Relaxed structures from a DFT study of an adlayer of dmap on Ni-terminated δ-Ni2Si(100) (axes b < a < c)

They can include metastable forms and reference structures, such as a clean host or a free molecule. Learned potentials proposed many of the starting structures, and made any amorphous part.

A slab (C10H24N2Ni72O2Si36), relaxed in rev-vdW-DF2 with the first 48 atoms held:
146
Lattice="13.1821 0 0 -5.6624 11.904 0 0 0 27.5" pbc="T T F"
Ni -0.02 1.707 6
Ni 10.021 3.691 6
Ni 6.881 5.675 6
Ni 3.74 7.659 6
Ni 0.599 9.643 6
Ni -2.542 11.627 6
Ni 4.464 1.849 6.646
Ni 1.323 3.833 6.646
Ni -1.818 5.817 6.646
Ni 8.223 7.801 6.646
Ni 5.083 9.785 6.646
Ni 1.942 11.769 6.646
Si 8.826 1.8 6.872
Si 5.686 3.784 6.872
Si 2.545 5.768 6.872
Si -0.596 7.752 6.872
Si -3.737 9.736 6.872
Si 6.305 11.72 6.872
Si 2.235 1.8 7.232
Si -0.905 3.784 7.232
Si 9.136 5.768 7.232
Si 5.995 7.752 7.232
Si 2.854 9.736 7.232
Si -0.286 11.72 7.232
Ni 11.055 1.849 7.459
Ni 7.914 3.833 7.459
Ni 4.773 5.817 7.459
Ni 1.632 7.801 7.459
Ni -1.508 9.785 7.459
Ni -4.649 11.769 7.459
Ni 6.571 1.707 8.104
Ni 3.43 3.691 8.104
Ni 0.289 5.675 8.104
Ni -2.851 7.659 8.104
Ni 7.19 9.643 8.104
Ni 4.049 11.627 8.104
Ni 3.47 0.277 8.508
Ni 0.33 2.261 8.508
Ni 10.371 4.245 8.508
Ni 7.23 6.229 8.508
Ni 4.09 8.213 8.508
Ni 0.949 10.197 8.508
Ni 12.169 0.135 9.154
Ni 9.028 2.119 9.154
Ni 5.887 4.103 9.154
Ni 2.747 6.087 9.154
Ni -0.394 8.071 9.154
Ni -3.535 10.055 9.154
Si 7.799 0.197 9.349
Si 8.422 8.115 9.325
Si 5.286 10.097 9.278
Si 4.667 2.17 9.361
Si 1.526 4.152 9.359
Si -1.615 6.132 9.354
Si 1.189 0.154 9.779
Si 11.214 2.131 9.791
Si 8.082 4.105 9.803
Si 4.956 6.088 9.783
Si 1.823 8.07 9.792
Si -1.328 10.066 9.776
Ni 5.559 0.109 9.929
Ni 2.412 2.084 9.928
Ni -0.719 4.069 9.925
Ni 9.316 6.054 9.92
Ni 6.177 8.04 9.906
Ni 3.037 10.031 9.866
Ni 3.741 4.187 10.522
Ni 0.609 6.188 10.532
Ni 7.528 10.154 10.53
Ni 10.012 0.21 10.592
Ni 6.904 2.24 10.566
Ni -2.55 8.156 10.581
Ni -0.015 1.758 11.041
Ni 10.043 3.783 11.009
Ni 6.945 5.724 11.044
Ni 0.641 9.668 11.024
Ni -2.523 11.667 11.031
Ni 3.81 7.702 11.076
Ni 5.115 9.759 11.479
Ni 4.436 1.803 11.586
Ni 1.301 3.805 11.591
Ni -1.855 5.798 11.594
Ni 8.173 7.812 11.563
Ni 1.931 11.708 11.575
Si 2.875 9.694 12.144
Ni 10.991 1.853 12.196
Ni 4.752 5.725 12.178
Si -0.628 7.678 12.223
Ni 1.631 7.753 12.223
Si -3.768 9.686 12.184
Ni -1.506 9.764 12.18
Si 6.251 11.691 12.166
Ni -4.673 11.752 12.216
Si 8.754 1.63 12.317
Si 2.213 1.777 12.257
Si 5.633 3.655 12.291
Ni 7.89 3.715 12.282
Si -0.94 3.779 12.262
Si 2.499 5.669 12.338
Si 9.133 5.879 12.274
Si 5.965 7.665 12.289
Si -0.298 11.683 12.26
Ni 6.522 1.602 12.922
Ni 3.4 3.626 12.907
Ni 0.261 5.634 12.889
Ni 7.185 9.686 12.894
Ni -2.845 7.702 12.986
Ni 4.072 11.489 12.999
O 8.523 5.129 13.696
O 6.139 8.301 13.957
H 4.1 8.648 14.163
H 10.226 4.737 14.819
C 5 8.64 14.805
C 9.193 5.107 14.968
N -2.964 7.471 15.034
N 4.218 11.088 15.018
H -1.337 6.098 15.132
H 2.535 9.785 15.115
H 6.203 10.406 15.089
H -4.261 9.14 15.226
H 11.295 0.743 15.27
H 4.744 6.569 15.349
H 8.193 6.963 15.306
H -0.891 7.813 15.271
H -2.522 9.53 15.276
H 2.163 11.515 15.278
H 9.589 1.237 15.436
H 8.292 3.194 15.359
C 5.211 10.038 15.406
C 9.178 6.528 15.538
C -1.638 7.064 15.562
C -3.283 8.809 15.6
C 2.881 10.731 15.553
C 10.315 0.447 15.666
C 4.862 7.543 15.847
C 8.419 4.16 15.87
H 7.416 4.562 16.081
H 5.751 7.506 16.496
H 3.976 7.722 16.477
H 5.21 9.976 16.513
H 9.284 6.473 16.641
H -1.677 6.985 16.666
H -3.304 8.758 16.707
H 2.926 10.632 16.656
H 10.379 0.311 16.764
H 8.951 4 16.82

A slab (C10H24N2Ni72O2Si36), relaxed in rev-vdW-DF2 with the first 48 atoms held:
146
Lattice="13.1821 0 0 -5.6624 11.904 0 0 0 27.5" pbc="T T F"
Ni -0.02 1.707 6
Ni 10.021 3.691 6
Ni 6.881 5.675 6
Ni 3.74 7.659 6
Ni 0.599 9.643 6
Ni -2.542 11.627 6
Ni 4.464 1.849 6.646
Ni 1.323 3.833 6.646
Ni -1.818 5.817 6.646
Ni 8.223 7.801 6.646
Ni 5.083 9.785 6.646
Ni 1.942 11.769 6.646
Si 8.826 1.8 6.872
Si 5.686 3.784 6.872
Si 2.545 5.768 6.872
Si -0.596 7.752 6.872
Si -3.737 9.736 6.872
Si 6.305 11.72 6.872
Si 2.235 1.8 7.232
Si -0.905 3.784 7.232
Si 9.136 5.768 7.232
Si 5.995 7.752 7.232
Si 2.854 9.736 7.232
Si -0.286 11.72 7.232
Ni 11.055 1.849 7.459
Ni 7.914 3.833 7.459
Ni 4.773 5.817 7.459
Ni 1.632 7.801 7.459
Ni -1.508 9.785 7.459
Ni -4.649 11.769 7.459
Ni 6.571 1.707 8.104
Ni 3.43 3.691 8.104
Ni 0.289 5.675 8.104
Ni -2.851 7.659 8.104
Ni 7.19 9.643 8.104
Ni 4.049 11.627 8.104
Ni 3.47 0.277 8.508
Ni 0.33 2.261 8.508
Ni 10.371 4.245 8.508
Ni 7.23 6.229 8.508
Ni 4.09 8.213 8.508
Ni 0.949 10.197 8.508
Ni 12.169 0.135 9.154
Ni 9.028 2.119 9.154
Ni 5.887 4.103 9.154
Ni 2.747 6.087 9.154
Ni -0.394 8.071 9.154
Ni -3.535 10.055 9.154
Si 1.526 4.149 9.347
Si -1.617 6.133 9.329
Si 7.807 0.185 9.353
Si 4.665 2.168 9.35
Si 8.423 8.12 9.351
Si 5.282 10.105 9.353
Si 1.182 0.146 9.786
Si 11.232 2.134 9.792
Si 8.09 4.104 9.795
Si 4.958 6.094 9.786
Si 1.81 8.081 9.783
Si -1.335 10.076 9.783
Ni 5.566 0.112 9.921
Ni 2.413 2.087 9.935
Ni -0.718 4.077 9.907
Ni 9.319 6.052 9.922
Ni 6.179 8.049 9.922
Ni 3.033 10.02 9.924
Ni 10.031 0.23 10.525
Ni 0.618 6.182 10.525
Ni 6.906 2.244 10.563
Ni 3.74 4.187 10.585
Ni -2.535 8.155 10.579
Ni 7.528 10.179 10.557
Ni 0.029 1.759 11.02
Ni 10.049 3.775 11.018
Ni 6.939 5.713 11.015
Ni 3.765 7.688 11.032
Ni 0.622 9.682 11.032
Ni -2.543 11.711 11.019
Ni 4.433 1.82 11.583
Ni 1.302 3.803 11.586
Ni -1.808 5.812 11.566
Ni 8.208 7.741 11.586
Ni 5.046 9.733 11.58
Ni 1.916 11.728 11.58
Ni 11.028 1.819 12.185
Si -0.93 3.771 12.246
Si 2.509 5.698 12.242
Ni 4.784 5.781 12.189
Si -0.636 7.705 12.248
Ni 1.614 7.768 12.212
Si -3.802 9.652 12.17
Ni -1.54 9.792 12.176
Si 6.216 11.618 12.244
Si 8.769 1.691 12.283
Si 2.262 1.85 12.316
Si 5.629 3.683 12.253
Ni 7.87 3.756 12.277
Si 9.226 5.809 12.28
Si 5.992 7.705 12.26
Si 2.832 9.709 12.258
Ni -4.718 11.7 12.279
Si -0.321 11.705 12.257
Ni 6.53 1.625 12.904
Ni 0.268 5.644 12.873
Ni 7.131 9.565 12.888
Ni 4.011 11.568 12.899
Ni 3.434 3.705 12.993
Ni -2.836 7.702 12.993
O 8.824 4.975 13.731
O 1.821 1.031 13.76
H 7.692 6.443 14.671
H -0.605 1.738 14.847
H 1.099 3.547 14.828
C 8.425 5.655 14.935
H 4.18 1.526 15.032
N 3.188 3.406 15.014
N -3.049 7.573 15.047
C 1.532 1.438 15.11
H 8.207 8.486 15.075
H 13.049 0.072 15.25
H -3.6 9.609 15.198
H 6.972 4.125 15.295
H 4.327 5.16 15.35
H 2.565 5.412 15.303
H -0.999 7.091 15.306
H -1.366 8.835 15.304
C 1.824 2.916 15.37
H 5.208 2.93 15.379
H 10.498 5.533 15.426
C 0.083 1.131 15.456
C -3.979 8.63 15.518
C 4.219 2.49 15.554
C 3.359 4.738 15.649
C 9.679 6.255 15.576
C -1.716 7.851 15.643
H 2.188 0.818 15.75
C 7.777 4.629 15.847
H 8.509 3.865 16.155
H -0.109 1.328 16.522
H 1.674 3.069 16.458
H 4.073 2.341 16.642
H -4.056 8.603 16.624
H 7.356 5.109 16.742
H 9.514 6.369 16.667
H -1.782 7.838 16.749
H 3.312 4.643 16.752

A slab (C15H36N3Ni72O3Si36), relaxed in rev-vdW-DF2 with the first 48 atoms held:
165
Lattice="13.1821 0 0 -5.6624 11.904 0 0 0 27.5" pbc="T T F"
Ni -0.02 1.707 6
Ni 10.021 3.691 6
Ni 6.881 5.675 6
Ni 3.74 7.659 6
Ni 0.599 9.643 6
Ni -2.542 11.627 6
Ni 4.464 1.849 6.646
Ni 1.323 3.833 6.646
Ni -1.818 5.817 6.646
Ni 8.223 7.801 6.646
Ni 5.083 9.785 6.646
Ni 1.942 11.769 6.646
Si 8.826 1.8 6.872
Si 5.686 3.784 6.872
Si 2.545 5.768 6.872
Si -0.596 7.752 6.872
Si -3.737 9.736 6.872
Si 6.305 11.72 6.872
Si 2.235 1.8 7.232
Si -0.905 3.784 7.232
Si 9.136 5.768 7.232
Si 5.995 7.752 7.232
Si 2.854 9.736 7.232
Si -0.286 11.72 7.232
Ni 11.055 1.849 7.459
Ni 7.914 3.833 7.459
Ni 4.773 5.817 7.459
Ni 1.632 7.801 7.459
Ni -1.508 9.785 7.459
Ni -4.649 11.769 7.459
Ni 6.571 1.707 8.104
Ni 3.43 3.691 8.104
Ni 0.289 5.675 8.104
Ni -2.851 7.659 8.104
Ni 7.19 9.643 8.104
Ni 4.049 11.627 8.104
Ni 3.47 0.277 8.508
Ni 0.33 2.261 8.508
Ni 10.371 4.245 8.508
Ni 7.23 6.229 8.508
Ni 4.09 8.213 8.508
Ni 0.949 10.197 8.508
Ni 12.169 0.135 9.154
Ni 9.028 2.119 9.154
Ni 5.887 4.103 9.154
Ni 2.747 6.087 9.154
Ni -0.394 8.071 9.154
Ni -3.535 10.055 9.154
Si 7.801 0.181 9.325
Si 1.524 4.151 9.335
Si -1.618 6.132 9.322
Si 4.665 2.169 9.36
Si 8.424 8.119 9.364
Si 5.284 10.099 9.354
Si 1.19 0.138 9.786
Si 11.237 2.138 9.778
Si 8.086 4.111 9.788
Si 4.953 6.099 9.791
Si 1.812 8.078 9.787
Si -1.33 10.074 9.784
Ni 5.562 0.115 9.917
Ni 2.415 2.086 9.921
Ni -0.715 4.082 9.909
Ni 9.317 6.051 9.925
Ni 6.184 8.046 9.926
Ni 3.033 10.02 9.924
Ni 10.024 0.215 10.566
Ni 6.899 2.248 10.555
Ni 3.744 4.185 10.585
Ni 0.637 6.212 10.552
Ni -2.545 8.158 10.574
Ni 7.529 10.169 10.554
Ni 0.048 1.754 11.002
Ni 10.034 3.769 11.008
Ni 6.931 5.718 11.02
Ni 3.759 7.717 11.021
Ni 0.659 9.687 11.013
Ni -2.527 11.7 11.016
Ni 4.421 1.804 11.601
Ni 1.302 3.821 11.569
Ni -1.811 5.791 11.552
Ni 8.213 7.735 11.61
Ni 5.033 9.739 11.594
Ni 1.925 11.758 11.559
Si 8.788 1.729 12.185
Ni 11.058 1.844 12.154
Si 5.621 3.698 12.21
Si 2.502 5.681 12.235
Ni 4.769 5.803 12.196
Si -0.631 7.69 12.158
Si -3.784 9.631 12.225
Ni -1.518 9.785 12.172
Si 6.248 11.639 12.156
Si 2.232 1.879 12.283
Si -0.916 3.765 12.264
Ni 7.86 3.769 12.283
Si 9.228 5.8 12.292
Ni 1.607 7.731 12.286
Si 5.98 7.72 12.273
Si 2.851 9.827 12.292
Ni -4.691 11.681 12.271
Si -0.291 11.692 12.268
Ni 6.537 1.637 12.885
Ni 0.249 5.62 12.889
Ni 7.14 9.569 12.877
Ni 3.44 3.705 13
Ni -2.797 7.673 12.984
Ni 4.074 11.666 12.972
O 1.581 1.177 13.725
O 8.889 4.931 13.743
O 2.232 9.156 13.759
H 3.966 8.736 14.825
H 3.259 0.699 14.851
H 7.856 6.279 14.938
C 2.246 1.124 14.993
C 8.651 5.513 15.031
N -2.84 7.456 15.038
C 2.947 9.135 15.003
N 4.028 11.471 15.025
H 4.946 2.036 15.092
N 3.352 3.447 15.057
H -0.772 6.998 15.134
H 5.627 10.066 15.085
H 8.438 1.264 15.227
H 10.185 1.616 15.208
H 8.419 8.354 15.199
H -1.161 8.736 15.197
H 6.108 11.774 15.171
H 5.42 3.741 15.255
H 2.103 5.132 15.285
H -2.416 5.411 15.273
H 3.851 5.49 15.286
H -3.38 9.465 15.307
H 1.32 3.005 15.359
H 1.942 7.289 15.434
H 2.006 11.013 15.366
H -4.534 11.23 15.362
C 4.672 2.997 15.55
H 7.45 3.782 15.454
C 9.961 6.113 15.547
C -1.474 7.741 15.542
C 5.362 11.046 15.509
C 9.421 0.918 15.577
C 2.296 2.538 15.572
C 3.085 4.785 15.635
C -3.749 8.477 15.603
C 2.989 10.557 15.568
C 1.419 0.234 15.908
C 8.206 4.395 15.961
C 2.183 8.226 15.952
H 0.498 0.754 16.217
H 9.058 3.742 16.209
H 1.238 8.701 16.259
H 5.366 10.989 16.618
H 9.436 0.89 16.686
H 2.417 2.471 16.673
H 4.657 2.9 16.655
H 3.091 4.736 16.743
H 9.915 6.174 16.655
H -1.459 7.701 16.651
H -3.769 8.404 16.71
H 3.129 10.503 16.669
H -3.677 11.859 16.809
H 7.785 4.798 16.895
H 2.777 8.004 16.852

A slab (C15H36N3Ni72O3Si36), relaxed in rev-vdW-DF2 with the first 48 atoms held:
165
Lattice="13.1821 0 0 -5.6624 11.904 0 0 0 27.5" pbc="T T F"
Ni -0.02 1.707 6
Ni 10.021 3.691 6
Ni 6.881 5.675 6
Ni 3.74 7.659 6
Ni 0.599 9.643 6
Ni -2.542 11.627 6
Ni 4.464 1.849 6.646
Ni 1.323 3.833 6.646
Ni -1.818 5.817 6.646
Ni 8.223 7.801 6.646
Ni 5.083 9.785 6.646
Ni 1.942 11.769 6.646
Si 8.826 1.8 6.872
Si 5.686 3.784 6.872
Si 2.545 5.768 6.872
Si -0.596 7.752 6.872
Si -3.737 9.736 6.872
Si 6.305 11.72 6.872
Si 2.235 1.8 7.232
Si -0.905 3.784 7.232
Si 9.136 5.768 7.232
Si 5.995 7.752 7.232
Si 2.854 9.736 7.232
Si -0.286 11.72 7.232
Ni 11.055 1.849 7.459
Ni 7.914 3.833 7.459
Ni 4.773 5.817 7.459
Ni 1.632 7.801 7.459
Ni -1.508 9.785 7.459
Ni -4.649 11.769 7.459
Ni 6.571 1.707 8.104
Ni 3.43 3.691 8.104
Ni 0.289 5.675 8.104
Ni -2.851 7.659 8.104
Ni 7.19 9.643 8.104
Ni 4.049 11.627 8.104
Ni 3.47 0.277 8.508
Ni 0.33 2.261 8.508
Ni 10.371 4.245 8.508
Ni 7.23 6.229 8.508
Ni 4.09 8.213 8.508
Ni 0.949 10.197 8.508
Ni 12.169 0.135 9.154
Ni 9.028 2.119 9.154
Ni 5.887 4.103 9.154
Ni 2.747 6.087 9.154
Ni -0.394 8.071 9.154
Ni -3.535 10.055 9.154
Si 7.802 0.18 9.319
Si 1.525 4.152 9.346
Si -1.617 6.131 9.325
Si 4.663 2.169 9.35
Si 8.424 8.117 9.365
Si 5.285 10.1 9.359
Si 1.187 0.138 9.785
Si 11.235 2.14 9.78
Si 8.087 4.114 9.788
Si 4.949 6.098 9.791
Si 1.815 8.073 9.79
Si -1.328 10.074 9.781
Ni 5.562 0.113 9.91
Ni 2.415 2.086 9.919
Ni -0.714 4.082 9.913
Ni 9.318 6.05 9.929
Ni 6.186 8.047 9.924
Ni 3.033 10.02 9.921
Ni 6.897 2.245 10.548
Ni 10.025 0.216 10.568
Ni 3.737 4.186 10.59
Ni 0.642 6.204 10.554
Ni -2.544 8.159 10.57
Ni 7.526 10.168 10.553
Ni 0.046 1.757 10.998
Ni 10.031 3.773 11.027
Ni 6.922 5.725 11.015
Ni 3.769 7.718 11.015
Ni 0.667 9.683 11.015
Ni -2.534 11.699 11.017
Ni 4.423 1.794 11.584
Ni 1.31 3.813 11.585
Ni -1.809 5.792 11.556
Ni 8.223 7.73 11.613
Ni 5.028 9.739 11.6
Ni 1.928 11.768 11.551
Si -0.612 7.697 12.13
Si 8.792 1.748 12.179
Ni 11.062 1.842 12.158
Si 5.621 3.703 12.175
Ni 4.76 5.801 12.203
Si -3.783 9.63 12.219
Ni -1.513 9.79 12.165
Si 6.235 11.631 12.171
Si 2.232 1.862 12.28
Si -0.914 3.765 12.266
Ni 7.854 3.786 12.273
Si 2.502 5.652 12.303
Si 9.233 5.792 12.307
Ni 1.626 7.716 12.281
Si 5.982 7.716 12.269
Si 2.842 9.832 12.287
Ni -4.704 11.678 12.265
Si -0.282 11.69 12.258
Ni 6.542 1.645 12.873
Ni 0.248 5.619 12.895
Ni 7.141 9.562 12.879
Ni 3.462 3.663 13.013
Ni -2.769 7.685 12.978
Ni 4.056 11.679 12.976
O 1.551 1.16 13.714
O 8.826 5.038 13.805
O 2.253 9.14 13.758
H 7.961 6.706 14.695
H 4.062 8.816 14.73
H 3.174 0.516 14.833
H 4.884 1.623 14.946
C 2.205 1.032 14.981
C 8.556 5.817 14.985
N -2.726 7.512 15.039
C 3.025 9.123 14.97
N 3.959 11.515 15.035
N 3.509 3.243 15.056
H 5.618 3.224 15.113
H -0.732 6.792 15.079
H -0.894 8.566 15.143
H 5.645 10.22 15.14
H 11.674 0.054 15.187
H 8.254 1.223 15.194
H 9.973 1.691 15.221
H -3.012 9.586 15.249
H 4.245 5.208 15.347
H 8.665 8.639 15.268
H -4.696 11.214 15.339
C 4.783 2.597 15.443
H 1.45 2.983 15.403
H -2.558 5.441 15.37
H 2.215 7.178 15.364
H 1.972 10.927 15.397
H 6.815 4.675 15.463
H 2.475 5.031 15.484
C -1.322 7.62 15.502
C 5.313 11.19 15.539
C 9.248 0.945 15.572
C 2.385 2.426 15.583
C 9.899 6.243 15.581
C -3.472 8.657 15.608
C 2.985 10.529 15.575
C 3.439 4.565 15.725
C 1.307 0.201 15.886
C 7.755 4.963 15.947
C 2.385 8.117 15.91
H 0.421 0.783 16.184
H 8.308 4.048 16.215
H 1.412 8.486 16.271
H 4.827 2.465 16.544
H -1.28 7.581 16.61
H 5.313 11.161 16.648
H 9.237 0.92 16.681
H 2.527 2.324 16.679
H 9.81 6.352 16.682
H -3.438 8.625 16.717
H 3.143 10.462 16.672
H 3.53 4.447 16.825
H 3.033 7.92 16.778
H -3.817 11.792 16.794
H 7.521 5.523 16.865

A slab (C15H36N3Ni72O3Si36), relaxed in rev-vdW-DF2 with the first 48 atoms held:
165
Lattice="13.1821 0 0 -5.6624 11.904 0 0 0 27.5" pbc="T T F"
Ni -0.02 1.707 6
Ni 10.021 3.691 6
Ni 6.881 5.675 6
Ni 3.74 7.659 6
Ni 0.599 9.643 6
Ni -2.542 11.627 6
Ni 4.464 1.849 6.646
Ni 1.323 3.833 6.646
Ni -1.818 5.817 6.646
Ni 8.223 7.801 6.646
Ni 5.083 9.785 6.646
Ni 1.942 11.769 6.646
Si 8.826 1.8 6.872
Si 5.686 3.784 6.872
Si 2.545 5.768 6.872
Si -0.596 7.752 6.872
Si -3.737 9.736 6.872
Si 6.305 11.72 6.872
Si 2.235 1.8 7.232
Si -0.905 3.784 7.232
Si 9.136 5.768 7.232
Si 5.995 7.752 7.232
Si 2.854 9.736 7.232
Si -0.286 11.72 7.232
Ni 11.055 1.849 7.459
Ni 7.914 3.833 7.459
Ni 4.773 5.817 7.459
Ni 1.632 7.801 7.459
Ni -1.508 9.785 7.459
Ni -4.649 11.769 7.459
Ni 6.571 1.707 8.104
Ni 3.43 3.691 8.104
Ni 0.289 5.675 8.104
Ni -2.851 7.659 8.104
Ni 7.19 9.643 8.104
Ni 4.049 11.627 8.104
Ni 3.47 0.277 8.508
Ni 0.33 2.261 8.508
Ni 10.371 4.245 8.508
Ni 7.23 6.229 8.508
Ni 4.09 8.213 8.508
Ni 0.949 10.197 8.508
Ni 12.169 0.135 9.154
Ni 9.028 2.119 9.154
Ni 5.887 4.103 9.154
Ni 2.747 6.087 9.154
Ni -0.394 8.071 9.154
Ni -3.535 10.055 9.154
Si 1.523 4.153 9.342
Si -1.606 6.136 9.338
Si 8.417 8.12 9.285
Si 5.282 10.098 9.332
Si 7.803 0.182 9.353
Si 4.666 2.167 9.353
Si 1.195 0.143 9.781
Si 11.236 2.132 9.778
Si 8.077 4.118 9.793
Si 4.94 6.099 9.782
Si 1.803 8.074 9.801
Si -1.325 10.054 9.792
Ni 5.56 0.105 9.917
Ni 2.419 2.083 9.916
Ni -0.723 4.08 9.913
Ni 9.322 6.057 9.865
Ni 6.179 8.042 9.912
Ni 3.034 10.019 9.921
Ni 6.889 2.216 10.53
Ni 10.026 0.207 10.576
Ni 3.739 4.171 10.581
Ni 0.629 6.203 10.56
Ni -2.541 8.14 10.584
Ni 7.513 10.177 10.55
Ni 0.041 1.756 11.013
Ni 10.028 3.734 11.025
Ni 3.744 7.734 11.043
Ni 0.665 9.705 11.012
Ni -2.501 11.68 11.015
Ni 6.893 5.745 11.072
Ni 8.184 7.801 11.487
Ni 4.441 1.82 11.592
Ni 1.298 3.801 11.569
Ni -1.863 5.779 11.563
Ni 5.102 9.727 11.57
Ni 1.938 11.732 11.595
Si 9.097 5.758 12.147
Si -3.751 9.652 12.148
Si 6.256 11.651 12.149
Si 8.787 1.74 12.229
Ni 11.054 1.835 12.172
Si -0.919 3.753 12.247
Ni 7.875 3.807 12.235
Ni 4.717 5.783 12.175
Ni -1.495 9.748 12.197
Ni -4.683 11.699 12.227
Si 2.248 1.836 12.265
Si 5.619 3.707 12.304
Si 2.461 5.686 12.254
Si -0.718 7.631 12.3
Ni 1.532 7.738 12.287
Si 5.948 7.688 12.315
Si 2.945 9.782 12.278
Si -0.286 11.696 12.259
Ni 6.549 1.668 12.881
Ni 0.214 5.601 12.901
Ni 7.215 9.635 12.91
Ni 3.396 3.69 12.991
Ni -2.97 7.606 12.986
Ni 4.085 11.652 12.981
O 2.545 8.919 13.715
O 1.728 1.113 13.76
O 6.447 8.131 14.002
H 7.585 6.414 14.273
H -2.402 11.823 14.455
C 2.587 0.717 14.835
H 1.471 10.3 14.834
H 4.517 1.727 14.924
C 7.256 7.284 14.87
H 1.011 2.943 14.952
N 3.111 3.259 15
N -3.358 7.551 15.006
H 8.407 9.097 15.015
C 2.247 9.523 14.982
N 3.956 11.451 15.037
H 9.295 5.49 15.106
H 7.694 0.452 15.15
H 11.308 0.809 15.241
H -2.461 9.456 15.237
H 6.013 10.969 15.193
H 9.065 1.573 15.272
C 3.505 1.864 15.339
H 1.522 4.62 15.268
H -2.153 5.836 15.262
H 4.351 9.403 15.311
H 5.073 3.963 15.378
H 0.915 7.882 15.378
H -1.353 8.075 15.414
C 8.476 8.061 15.392
C 1.742 3.564 15.481
H 3.782 5.196 15.45
C 10.025 6.183 15.543
C 3.542 10.114 15.546
H -4.598 11.251 15.49
C 8.701 0.583 15.572
H 5.444 6.382 15.582
C -2.359 8.443 15.645
C 5.312 11.722 15.579
C 4.045 4.163 15.707
C 1.694 0.138 15.925
C 1.722 8.424 15.893
C 6.352 6.827 16.003
H 2.521 7.702 16.123
H 1.034 0.909 16.351
H 3.57 1.781 16.444
H 8.442 8.099 16.501
H 1.676 3.386 16.573
H 6.861 6.08 16.633
H 9.921 6.187 16.647
H 6.064 7.681 16.637
H 8.658 0.517 16.678
H -2.508 8.461 16.744
H 3.452 10.188 16.651
H -3.362 11.609 16.735
H 5.295 11.687 16.688
H 3.969 4.021 16.805
H 1.336 8.842 16.836
